Relaxed structures from a DFT study of an O vacancy holding one H in amorphous In-Ga-Zn oxide (In:Ga:Zn = 3:1:1)

They can include metastable forms and reference structures, such as a clean host or a free molecule. Learned potentials proposed many of the starting structures, and made any amorphous part.

A periodic cell (Ga14HIn42O97Zn14, charge -1), relaxed in HSE06:
168
Lattice="13.0071 0 0 0 13.0071 0 0 0 13.0071" pbc="T T T"
O 3.182 5.827 0.049
O 2.244 8.503 0.024
O 6.295 10.496 0.209
O 3.589 11.251 0.23
O 8.126 8.345 0.273
O 11.744 0.791 0.354
O 10.363 5.705 0.501
Zn 8.238 10.324 0.541
Ga 5.024 5.99 0.555
Ga 11.643 7.054 0.628
Zn 11.436 10.282 0.61
O 6.937 5.474 0.748
Ga 1.81 6.837 0.714
O 8.909 0.558 0.921
Ga 8.063 2.156 0.869
In 3.289 3.437 0.936
In 1.795 10.33 0.923
In 12.691 2.504 0.982
O 1.254 3.827 1.061
O 5.419 7.692 1.243
O 1.524 12.595 1.262
Ga 3.213 0.369 1.382
Ga 5.017 10.963 1.399
O 6.304 2.232 1.495
O 12.025 8.675 1.513
Zn 10.55 0.392 1.973
O 4.516 4.793 2.027
In 7.46 7.275 1.97
H 8.241 11.169 2.148
O 11.497 11.669 2.126
O 8.656 3.345 2.228
O 4.768 12.661 2.195
O 11.787 3.698 2.382
In 6.589 4.179 2.365
In 10.1 4.992 2.447
O 1.811 6.675 2.52
O 3.425 1.958 2.586
O 11.931 6.403 2.668
O 1.169 10.126 2.842
In 0.449 5.011 2.947
O 4.441 10.104 2.885
O 9.156 6.76 3.003
O 0.319 1.55 3.106
In 0.473 12.175 3.156
In 5.525 1.392 3.264
Ga 12.248 8.123 3.265
In 3.525 5.868 3.509
O 6.475 6.005 3.466
O 7.502 8.991 3.495
Zn 10.662 11.012 3.689
O 10.394 1.159 3.756
Ga 2.042 1.73 3.842
O 2.13 4.224 3.87
In 7.574 11.306 3.913
O 2.313 12.868 3.854
O 7.273 0.418 4.06
O 10.954 9.168 4.149
In 8.647 2.35 4.209
In 5.53 8.755 4.163
Zn 2.154 9.016 4.153
In 11.856 2.675 4.254
O 6.571 3.143 4.253
O 3.702 7.793 4.427
In 3.967 11.703 4.362
O 9.945 4.078 4.461
In 9.178 8.105 4.569
O 0.346 8.163 4.804
O 12.267 11.741 4.845
O 12.568 4.595 5.012
O 9.315 11.507 5.02
O 4.778 0.606 5.149
O 5.855 10.71 5.084
In 6.343 5.154 5.32
O 4.257 5.243 5.367
O 2.735 10.421 5.38
Zn 10.846 0.048 5.47
O 1.969 2.092 5.636
Ga 10.885 5.15 5.657
O 10.442 6.921 5.778
In 12.449 9.899 5.757
O 6.131 7.432 5.865
In 2.174 4.301 5.959
O 11.845 1.737 6.109
In 6.825 0.784 6.176
O 8.706 1.686 6.196
O 8.593 9.006 6.446
O 1.999 6.346 6.505
In 3.984 7.06 6.534
In 3.624 1.31 6.809
Ga 0.602 7.412 6.801
O 7.067 4.368 7.018
Zn 5.573 10.742 7.054
Zn 0.423 1.935 7.181
Ga 7.263 7.928 7.22
O 0.75 9.174 7.216
In 9.101 11.132 7.176
O 3.603 3.473 7.318
O 10.467 4.467 7.333
O 11.009 9.99 7.255
In 2.428 10.482 7.417
O 7.093 12.083 7.377
O 10.535 12.738 7.459
In 10.289 1.933 7.602
O 0.859 3.951 7.63
In 10.289 7.956 7.645
O 4.087 11.995 7.625
O 5.593 1.607 7.706
O 3.697 8.81 7.73
O 12.28 6.842 8.005
O 0.926 11.847 8.037
O 8.464 6.84 8.072
O 5.031 6.18 8.227
O 6.32 9.189 8.227
Zn 12.004 11.592 8.214
O 2.027 1.415 8.278
In 5.435 3.964 8.273
In 12.139 4.607 8.547
In 8.508 4.816 8.533
O 12.047 2.395 8.855
In 2.279 3.339 9.044
In 5.607 12.964 9.028
O 9.294 2.95 9.079
O 8.795 10.769 9.248
In 4.727 7.898 9.326
In 1.829 12.886 9.634
O 10.322 8.38 9.707
Ga 7.198 10.06 9.659
O 6.932 4.008 9.814
O 4.189 3.404 9.921
O 11.923 11.084 10.091
O 5.898 11.237 10.145
O 3.002 6.906 10.188
In 12.116 7.453 10.308
O 3.852 0.188 10.378
O 11.905 5.405 10.441
In 8.179 2.068 10.501
Zn 10.219 10.322 10.463
O 2.132 10.965 10.531
O 0.767 8.636 10.558
O 6.423 1.076 10.668
O 9.884 0.829 10.847
In 11.753 1.702 10.789
O 1.795 4.198 10.829
O 7.316 8.606 10.755
O 8.899 5.644 10.931
Ga 0.392 10.414 10.856
O 0.497 0.625 11.043
In 3.688 5.163 11.09
O 4.273 9.082 11.087
Ga 2.49 8.309 11.209
In 4.125 11.231 11.228
In 4.702 1.96 11.421
In 9.105 7.651 11.451
In 7.063 4.847 11.722
O 5.53 6.41 11.673
Zn 10.409 4.715 11.841
Zn 0.296 4.695 11.86
O 11.852 3.324 12.135
O 11.072 7.993 12.103
O 8.23 3.11 12.311
O 4.859 3.854 12.442
In 6.008 8.515 12.391
Zn 9.8 12.789 12.399
O 9.842 10.838 12.497
O 0.142 10.788 12.668
Zn 0.302 12.785 12.75
O 0.239 6.345 12.925
O 3.374 1.525 12.968

A periodic cell (Ga14HIn42O97Zn14, charge +1), relaxed in r2SCAN:
168
Lattice="13.0071 0 0 0 13.0071 0 0 0 13.0071" pbc="T T T"
O 2.26 8.522 0.005
O 6.31 10.503 0.203
O 8.12 8.309 0.26
O 3.618 11.32 0.27
O 11.646 0.729 0.36
O 10.346 5.706 0.473
Ga 4.989 5.98 0.5
Ga 11.64 7.046 0.624
Zn 11.438 10.234 0.627
Zn 8.235 10.262 0.56
O 6.914 5.462 0.722
Ga 1.81 6.857 0.689
O 8.829 0.549 0.938
Ga 7.998 2.269 0.854
In 3.268 3.417 0.892
In 1.814 10.333 0.935
In 12.68 2.457 0.976
O 1.223 3.818 0.953
O 5.373 7.681 1.197
Ga 3.229 0.318 1.335
O 1.501 12.593 1.264
Ga 5.067 10.964 1.445
H 8.222 12.917 1.364
O 6.262 2.247 1.467
O 12.061 8.654 1.513
O 4.476 4.776 1.966
In 7.417 7.261 1.964
Zn 10.671 0.364 2.05
O 11.504 11.619 2.147
O 8.637 3.355 2.226
O 4.776 12.664 2.231
O 11.794 3.693 2.36
In 6.535 4.22 2.373
In 10.106 4.981 2.431
O 3.41 1.945 2.547
O 1.825 6.683 2.498
O 11.907 6.4 2.67
O 1.151 10.088 2.85
In 0.455 5.023 2.927
O 4.372 10.067 2.862
O 0.298 1.536 3.056
O 9.054 6.642 3.062
In 0.48 12.133 3.188
In 5.481 1.432 3.276
Ga 12.261 8.125 3.273
O 6.276 6.072 3.447
O 7.505 8.926 3.433
In 3.574 5.89 3.487
O 10.369 1.167 3.742
Zn 10.594 11.004 3.704
In 7.617 11.37 3.66
Ga 2.03 1.726 3.806
O 2.145 4.203 3.81
O 2.308 12.866 3.864
O 7.289 0.551 4.035
Zn 2.162 9.006 4.149
O 10.949 9.163 4.149
In 8.614 2.375 4.232
In 11.852 2.677 4.246
O 6.536 3.222 4.248
In 5.541 8.768 4.158
O 3.698 7.807 4.448
In 3.971 11.685 4.36
O 9.968 4.052 4.461
In 9.167 8.089 4.552
O 0.35 8.148 4.819
O 12.228 11.744 4.853
O 12.593 4.6 5.004
O 9.267 11.566 5.029
O 4.779 0.603 5.149
O 5.853 10.722 5.062
In 6.329 5.2 5.328
O 4.229 5.238 5.374
O 2.668 10.441 5.374
Zn 10.789 0.04 5.478
O 1.942 2.083 5.606
Ga 10.899 5.148 5.649
O 10.459 6.917 5.766
In 12.455 9.907 5.766
In 2.166 4.297 5.913
O 6.141 7.423 5.877
O 11.842 1.71 6.085
In 6.827 0.736 6.158
O 8.699 1.691 6.225
O 8.608 8.999 6.442
O 1.99 6.334 6.52
In 3.968 7.062 6.542
In 3.61 1.283 6.794
Ga 0.595 7.405 6.795
O 7.095 4.373 7.006
Zn 5.547 10.7 7.018
Zn 0.425 1.909 7.141
Ga 7.281 7.923 7.223
O 0.736 9.161 7.245
In 9.08 11.125 7.155
O 3.599 3.442 7.28
O 10.475 4.437 7.319
O 11.009 10.004 7.272
In 2.411 10.482 7.422
O 7.06 12.061 7.404
O 10.517 12.749 7.484
In 10.298 1.963 7.59
O 0.849 3.934 7.584
In 10.304 7.957 7.638
O 4.072 11.997 7.604
O 5.602 1.599 7.698
O 3.735 8.845 7.715
O 12.278 6.825 8.011
O 8.479 6.838 8.084
O 0.897 11.828 8.076
In 5.442 3.92 8.231
O 5.022 6.156 8.232
O 6.33 9.185 8.221
Zn 11.974 11.611 8.228
O 2.01 1.39 8.259
In 12.157 4.608 8.543
In 8.528 4.814 8.551
O 12.087 2.378 8.819
In 2.267 3.33 9.004
In 5.612 12.94 9.006
O 9.389 2.976 9.156
O 8.804 10.769 9.248
In 4.758 7.898 9.325
O 10.339 8.369 9.708
Ga 7.204 10.063 9.653
In 1.815 12.889 9.656
O 6.936 3.943 9.792
O 4.179 3.395 9.885
O 2.985 6.939 10.141
O 11.899 11.142 10.132
O 5.896 11.225 10.147
In 12.135 7.424 10.333
O 3.851 0.189 10.36
Zn 10.232 10.282 10.428
In 8.172 2.049 10.475
O 11.892 5.372 10.456
O 0.758 8.655 10.54
O 2.125 10.976 10.585
O 6.429 1.04 10.677
In 11.74 1.726 10.744
O 7.312 8.593 10.734
O 1.765 4.211 10.781
O 9.879 0.829 10.9
O 8.89 5.621 10.892
Ga 0.372 10.424 10.869
In 3.669 5.176 11.022
O 0.486 0.652 11.081
O 4.272 9.1 11.078
Ga 2.486 8.334 11.183
In 4.138 11.248 11.255
In 4.699 1.96 11.387
In 9.106 7.632 11.44
O 5.517 6.413 11.61
In 7.036 4.838 11.686
Zn 10.404 4.695 11.821
Zn 0.321 4.653 11.918
O 11.838 3.297 12.148
O 11.068 8.016 12.113
O 8.27 3.118 12.287
O 4.87 3.863 12.394
In 5.995 8.516 12.372
Zn 9.996 12.71 12.367
O 9.842 10.816 12.55
O 0.128 10.781 12.686
Zn 0.285 12.768 12.757
O 3.37 1.501 12.933
O 0.235 6.357 12.896
O 3.152 5.822 12.996

A periodic cell (Ga14HIn42O97Zn14, charge +1), relaxed in HSE06:
168
Lattice="13.0071 0 0 0 13.0071 0 0 0 13.0071" pbc="T T T"
O 3.165 5.847 0.001
O 2.245 8.525 0.009
O 6.313 10.482 0.199
O 8.129 8.289 0.261
O 3.636 11.308 0.255
O 11.678 0.76 0.379
O 10.377 5.686 0.489
Ga 5.001 5.967 0.508
Ga 11.644 7.042 0.615
Zn 8.237 10.245 0.552
Zn 11.45 10.252 0.635
O 6.912 5.437 0.726
Ga 1.813 6.858 0.702
O 8.835 0.559 0.944
Ga 7.986 2.27 0.863
In 3.276 3.407 0.918
In 1.837 10.351 0.915
In 12.682 2.492 0.979
O 1.244 3.807 0.991
O 5.4 7.666 1.187
Ga 3.236 0.33 1.344
O 1.52 12.597 1.265
Ga 5.081 10.972 1.436
H 8.245 12.923 1.377
O 6.261 2.238 1.497
O 12.011 8.646 1.519
O 4.472 4.782 1.986
In 7.427 7.244 1.964
Zn 10.689 0.382 2.056
O 8.635 3.35 2.228
O 11.511 11.632 2.154
O 4.775 12.669 2.228
O 11.796 3.691 2.377
In 6.532 4.207 2.38
In 10.106 4.976 2.437
O 1.817 6.678 2.504
O 3.4 1.937 2.573
O 11.914 6.386 2.676
O 1.177 10.102 2.816
O 4.399 10.083 2.857
In 0.447 5.023 2.953
O 9.086 6.658 3.037
O 0.292 1.533 3.083
In 0.486 12.114 3.181
In 5.481 1.427 3.295
Ga 12.224 8.106 3.272
O 6.341 6.031 3.45
O 7.492 8.882 3.438
In 3.547 5.888 3.488
Zn 10.589 10.99 3.699
In 7.625 11.399 3.655
O 10.367 1.175 3.751
Ga 2.019 1.688 3.825
O 2.129 4.244 3.847
O 2.296 12.842 3.883
O 7.28 0.559 4.063
Zn 2.16 9.009 4.135
O 10.921 9.148 4.149
In 8.609 2.372 4.236
O 6.531 3.209 4.249
In 5.543 8.79 4.158
In 11.843 2.675 4.255
In 3.983 11.687 4.346
O 3.715 7.804 4.421
O 9.948 4.05 4.46
In 9.14 8.078 4.551
O 0.332 8.162 4.795
O 12.237 11.717 4.844
O 12.556 4.589 5.011
O 9.269 11.564 5.034
O 5.865 10.732 5.052
O 4.768 0.599 5.154
In 6.311 5.189 5.319
O 4.227 5.25 5.365
O 2.725 10.421 5.363
Zn 10.81 0.027 5.473
O 1.965 2.093 5.613
Ga 10.871 5.146 5.648
In 12.413 9.879 5.749
O 10.423 6.911 5.768
In 2.188 4.306 5.932
O 6.129 7.427 5.871
O 11.841 1.712 6.094
In 6.831 0.748 6.172
O 8.696 1.699 6.224
O 8.591 8.986 6.447
O 1.99 6.347 6.501
In 3.969 7.074 6.515
In 3.62 1.301 6.797
Ga 0.604 7.418 6.796
O 7.057 4.378 7
Zn 5.567 10.735 7.006
Zn 0.434 1.934 7.139
In 9.082 11.121 7.148
Ga 7.257 7.917 7.227
O 0.732 9.18 7.203
O 3.608 3.455 7.294
O 10.467 4.467 7.332
O 10.996 9.984 7.263
In 2.413 10.487 7.388
O 7.071 12.075 7.404
O 10.528 12.732 7.479
In 10.296 1.926 7.589
O 0.864 3.944 7.6
In 10.273 7.945 7.63
O 4.076 11.987 7.615
O 5.59 1.587 7.694
O 3.68 8.819 7.713
O 12.28 6.839 7.993
O 8.457 6.823 8.077
O 0.922 11.822 8.081
O 5.009 6.18 8.214
O 6.303 9.177 8.228
Zn 11.993 11.581 8.222
O 2.022 1.4 8.267
In 5.433 3.964 8.252
In 12.158 4.618 8.521
In 8.513 4.795 8.505
O 12.058 2.404 8.824
In 2.283 3.332 9.009
In 5.595 12.946 9.01
O 9.317 2.938 9.088
O 8.787 10.756 9.227
In 4.703 7.903 9.302
Ga 7.185 10.062 9.647
O 10.332 8.356 9.693
In 1.825 12.887 9.651
O 6.94 3.99 9.791
O 4.188 3.408 9.894
O 11.909 11.102 10.119
O 5.891 11.237 10.148
O 2.989 6.918 10.169
In 12.13 7.439 10.303
O 3.849 0.187 10.367
O 11.924 5.39 10.428
Zn 10.224 10.28 10.4
In 8.166 2.056 10.476
O 0.763 8.647 10.545
O 2.122 10.992 10.601
O 6.416 1.07 10.653
In 11.76 1.739 10.744
O 1.785 4.197 10.783
O 7.334 8.622 10.758
O 9.894 0.872 10.918
O 8.908 5.63 10.92
Ga 0.382 10.418 10.875
O 0.475 0.633 11.059
In 3.671 5.166 11.056
O 4.27 9.087 11.069
Ga 2.486 8.315 11.2
In 4.134 11.237 11.243
In 4.693 1.965 11.39
In 9.107 7.635 11.439
O 5.53 6.395 11.624
In 7.063 4.858 11.687
Zn 10.45 4.735 11.813
Zn 0.337 4.675 11.894
O 11.867 3.308 12.134
O 11.072 7.979 12.087
O 8.214 3.098 12.285
O 4.831 3.852 12.416
In 6.003 8.501 12.369
Zn 9.987 12.729 12.37
O 9.846 10.831 12.551
O 0.14 10.787 12.688
Zn 0.296 12.778 12.758
O 3.391 1.504 12.948
O 0.245 6.352 12.912

A periodic cell (Ga14HIn42O97Zn14, charge +1), relaxed in r2SCAN:
168
Lattice="13.0071 0 0 0 13.0071 0 0 0 13.0071" pbc="T T T"
O 2.31 8.467 0.034
O 3.595 11.202 0.181
O 11.733 0.732 0.315
O 6.34 10.481 0.295
Ga 4.96 5.967 0.432
O 8.154 8.303 0.377
O 10.343 5.784 0.502
Zn 8.286 10.284 0.574
O 6.871 5.446 0.695
Ga 1.817 6.822 0.71
Ga 11.702 7.085 0.663
Zn 11.522 10.238 0.652
In 3.244 3.425 0.833
Ga 8.056 2.15 0.917
O 1.211 3.825 0.924
In 12.672 2.471 0.968
In 1.818 10.271 0.96
O 8.897 0.507 1.096
O 5.332 7.66 1.147
O 1.535 12.596 1.237
Ga 3.22 0.364 1.319
Ga 5.006 10.975 1.43
O 6.274 2.231 1.468
O 12.328 8.672 1.505
O 4.44 4.759 1.901
In 7.334 7.169 1.945
Zn 10.709 0.378 2.01
O 4.793 12.707 2.079
O 8.607 3.394 2.24
O 11.564 11.632 2.172
O 11.793 3.728 2.346
In 6.494 4.187 2.334
In 10.089 4.999 2.438
O 3.408 1.966 2.507
O 1.855 6.64 2.521
O 11.879 6.44 2.719
In 0.448 5.032 2.921
O 4.353 10.127 2.904
O 1.262 10.177 2.904
O 0.303 1.565 3.035
In 8.181 12.02 3.027
H 7.611 9.691 3.077
In 0.505 12.205 3.15
In 5.436 1.402 3.236
O 8.815 6.454 3.209
Ga 12.209 8.184 3.326
O 6.052 6.107 3.417
In 3.629 5.887 3.476
O 7.387 8.814 3.456
O 10.346 1.21 3.71
O 10.626 9.057 3.668
Ga 2.028 1.844 3.779
O 2.128 4.116 3.779
Zn 10.782 10.908 3.843
O 2.331 12.933 3.864
O 7.302 0.649 3.966
In 11.842 2.682 4.226
O 6.495 3.27 4.239
Zn 2.064 8.993 4.232
In 8.595 2.469 4.258
In 5.407 8.799 4.256
O 10.019 4.068 4.478
O 3.589 7.819 4.522
In 3.78 11.609 4.526
In 9.176 7.967 4.583
O 12.28 11.812 4.846
O 0.205 8.352 4.938
O 9.33 11.701 4.928
O 12.644 4.593 5.008
O 4.789 0.556 5.129
In 6.282 5.213 5.306
O 5.396 10.546 5.346
Zn 10.774 0.077 5.447
O 4.172 5.244 5.387
O 1.912 2.095 5.598
O 2.236 10.503 5.577
Ga 10.954 5.148 5.675
O 10.563 6.928 5.762
In 2.082 4.317 5.895
O 6.158 7.401 5.88
In 6.821 0.616 6.111
O 11.806 1.73 6.077
In 0.017 10.37 6.117
O 8.633 1.698 6.215
O 8.626 8.989 6.393
O 1.903 6.36 6.469
In 3.906 7.02 6.6
In 3.61 1.338 6.731
Ga 0.504 7.443 6.781
O 7.091 4.39 6.978
In 9.081 11.119 7.048
Zn 0.389 1.899 7.126
O 11.094 10.061 7.134
Ga 7.331 7.886 7.211
Zn 5.44 10.502 7.232
O 3.574 3.458 7.255
O 10.484 4.401 7.314
O 7.03 11.97 7.378
O 0.828 9.057 7.548
O 10.437 12.79 7.48
O 5.587 1.557 7.645
In 10.257 1.977 7.582
O 0.815 3.922 7.598
In 10.382 8.047 7.622
In 2.475 10.387 7.734
O 4.007 11.939 7.72
O 3.885 8.824 7.768
O 0.744 11.817 7.886
O 8.568 6.823 8.031
O 12.237 6.806 8.026
O 2.003 1.373 8.192
In 5.452 3.865 8.2
O 4.987 6.073 8.229
O 6.42 9.05 8.336
Zn 11.805 11.683 8.316
In 8.527 4.809 8.529
In 12.131 4.574 8.591
O 12.061 2.343 8.844
In 2.254 3.3 8.98
In 5.594 12.915 8.979
O 9.378 2.976 9.171
O 8.872 10.749 9.182
In 4.861 7.773 9.403
In 1.776 12.87 9.534
O 10.351 8.38 9.726
Ga 7.285 10.069 9.67
O 4.176 3.321 9.845
O 6.939 3.945 9.767
O 3.005 6.881 10.107
O 11.92 11.074 10.133
O 5.901 11.181 10.108
O 2.145 10.877 10.216
In 12.132 7.43 10.32
O 3.813 0.153 10.355
In 8.182 2.024 10.502
O 11.903 5.381 10.487
Zn 10.219 10.287 10.505
O 6.418 1.025 10.621
O 0.796 8.581 10.627
In 11.712 1.666 10.778
O 1.766 4.16 10.772
Ga 0.419 10.366 10.814
O 9.852 0.763 10.923
O 8.895 5.625 10.949
O 7.433 8.693 10.866
O 0.486 0.585 10.997
In 3.68 5.113 10.965
O 4.281 9.053 11.077
Ga 2.528 8.219 11.223
In 4.096 11.197 11.168
In 4.696 1.917 11.368
O 5.546 6.433 11.525
In 9.151 7.619 11.549
In 7.04 4.792 11.679
Zn 0.33 4.634 11.914
Zn 10.419 4.712 11.862
O 11.815 3.293 12.136
O 11.115 8.055 12.154
O 8.222 3.057 12.329
O 4.886 3.865 12.339
In 6.017 8.557 12.396
Zn 9.839 12.764 12.509
O 0.231 10.774 12.624
O 9.891 10.813 12.559
Zn 0.341 12.759 12.714
O 3.331 1.522 12.888
O 3.137 5.809 12.926
O 0.242 6.308 12.94

A periodic cell (Ga14HIn42O97Zn14, charge +1), relaxed in HSE06:
168
Lattice="13.0071 0 0 0 13.0071 0 0 0 13.0071" pbc="T T T"
O 2.29 8.481 0.024
O 3.624 11.199 0.171
O 11.769 0.762 0.339
O 6.344 10.452 0.304
Ga 4.969 5.954 0.439
O 8.161 8.273 0.37
O 10.377 5.757 0.53
Zn 8.286 10.253 0.533
Ga 11.697 7.081 0.648
O 6.868 5.422 0.701
Ga 1.82 6.835 0.716
Zn 11.524 10.262 0.664
Ga 8.047 2.153 0.921
In 3.25 3.417 0.857
O 1.231 3.815 0.937
In 1.848 10.298 0.932
In 12.677 2.501 0.975
O 8.907 0.526 1.08
O 5.355 7.646 1.143
O 1.559 12.597 1.234
Ga 3.236 0.371 1.317
Ga 5.024 10.982 1.432
O 6.274 2.224 1.499
O 12.245 8.659 1.515
O 4.435 4.759 1.914
In 7.343 7.147 1.937
Zn 10.7 0.392 2.007
O 4.797 12.712 2.079
O 8.607 3.39 2.243
O 11.562 11.645 2.18
In 6.491 4.175 2.341
O 11.809 3.73 2.367
O 3.396 1.954 2.533
In 10.095 4.991 2.452
O 1.848 6.661 2.521
O 11.882 6.425 2.752
In 0.445 5.049 2.947
O 4.374 10.146 2.911
O 1.266 10.168 2.856
O 0.3 1.555 3.057
H 7.597 9.663 3.072
In 8.154 11.999 3.086
In 0.502 12.174 3.131
O 8.847 6.478 3.184
In 5.438 1.395 3.253
Ga 12.174 8.166 3.333
O 6.096 6.065 3.41
In 3.604 5.879 3.475
O 7.372 8.795 3.453
O 10.349 1.215 3.721
O 10.621 9.056 3.724
Ga 2.019 1.768 3.792
O 2.128 4.199 3.804
Zn 10.778 10.908 3.844
O 2.313 12.891 3.878
O 7.289 0.64 3.997
In 11.84 2.679 4.233
O 6.497 3.253 4.239
Zn 2.06 8.979 4.194
In 8.595 2.459 4.257
In 5.407 8.809 4.261
O 10.006 4.061 4.478
O 3.606 7.813 4.496
In 3.783 11.6 4.528
In 9.16 7.96 4.587
O 12.297 11.79 4.839
O 0.201 8.348 4.926
O 9.335 11.697 4.947
O 12.621 4.577 5.022
O 4.771 0.558 5.139
In 6.27 5.201 5.292
O 5.386 10.543 5.349
Zn 10.798 0.067 5.447
O 4.179 5.256 5.379
O 2.236 10.486 5.549
O 1.935 2.119 5.588
Ga 10.937 5.139 5.675
O 10.527 6.912 5.767
In 2.084 4.33 5.901
O 6.162 7.402 5.869
In 6.82 0.636 6.132
O 11.81 1.732 6.085
In 0.011 10.336 6.091
O 8.631 1.703 6.212
O 8.618 8.978 6.401
O 1.91 6.365 6.463
In 3.911 7.021 6.573
In 3.622 1.397 6.722
Ga 0.512 7.442 6.777
O 7.053 4.39 6.968
Zn 0.393 1.923 7.135
O 11.099 10.045 7.125
In 9.091 11.119 7.051
Ga 7.317 7.88 7.217
Zn 5.465 10.529 7.234
O 3.576 3.489 7.266
O 10.481 4.411 7.323
O 7.038 11.986 7.374
O 0.835 9.06 7.524
O 10.454 12.776 7.478
O 5.567 1.547 7.645
In 10.257 1.949 7.579
O 0.825 3.926 7.61
In 10.367 8.036 7.609
O 3.856 8.799 7.748
In 2.481 10.381 7.687
O 4.019 11.885 7.764
O 0.777 11.802 7.893
O 8.55 6.807 8.028
O 12.236 6.811 8.005
O 2.022 1.382 8.192
In 5.439 3.92 8.223
O 4.985 6.102 8.213
O 6.404 9.044 8.346
Zn 11.833 11.651 8.303
In 8.51 4.787 8.476
In 12.13 4.58 8.575
O 12.034 2.366 8.852
In 2.264 3.306 8.984
In 5.577 12.922 8.986
O 9.303 2.942 9.104
O 8.858 10.741 9.167
In 4.813 7.788 9.377
In 1.794 12.862 9.522
O 10.349 8.371 9.703
Ga 7.272 10.073 9.67
O 6.938 4 9.763
O 4.178 3.346 9.851
O 3.009 6.876 10.129
O 11.926 11.054 10.126
O 5.91 11.203 10.124
In 12.127 7.439 10.293
O 2.141 10.894 10.264
O 3.814 0.159 10.36
In 8.18 2.032 10.504
O 11.928 5.394 10.461
Zn 10.218 10.283 10.477
O 6.406 1.061 10.595
O 0.789 8.583 10.62
In 11.736 1.678 10.783
O 1.778 4.162 10.763
Ga 0.42 10.368 10.827
O 9.869 0.808 10.935
O 7.45 8.73 10.891
O 0.484 0.571 10.973
In 3.672 5.117 10.997
O 8.909 5.632 10.987
O 4.283 9.05 11.065
Ga 2.52 8.224 11.221
In 4.097 11.196 11.157
In 4.693 1.934 11.363
O 5.553 6.421 11.546
In 9.146 7.622 11.532
In 7.058 4.811 11.679
Zn 0.347 4.649 11.906
Zn 10.458 4.746 11.863
O 11.84 3.301 12.127
O 11.108 8.011 12.12
O 8.166 3.042 12.323
O 4.851 3.862 12.354
In 6.015 8.538 12.392
O 9.89 10.822 12.55
Zn 9.82 12.776 12.499
O 0.232 10.781 12.634
Zn 0.349 12.771 12.711
O 3.361 1.529 12.901
O 3.144 5.836 12.938
O 0.249 6.309 12.956
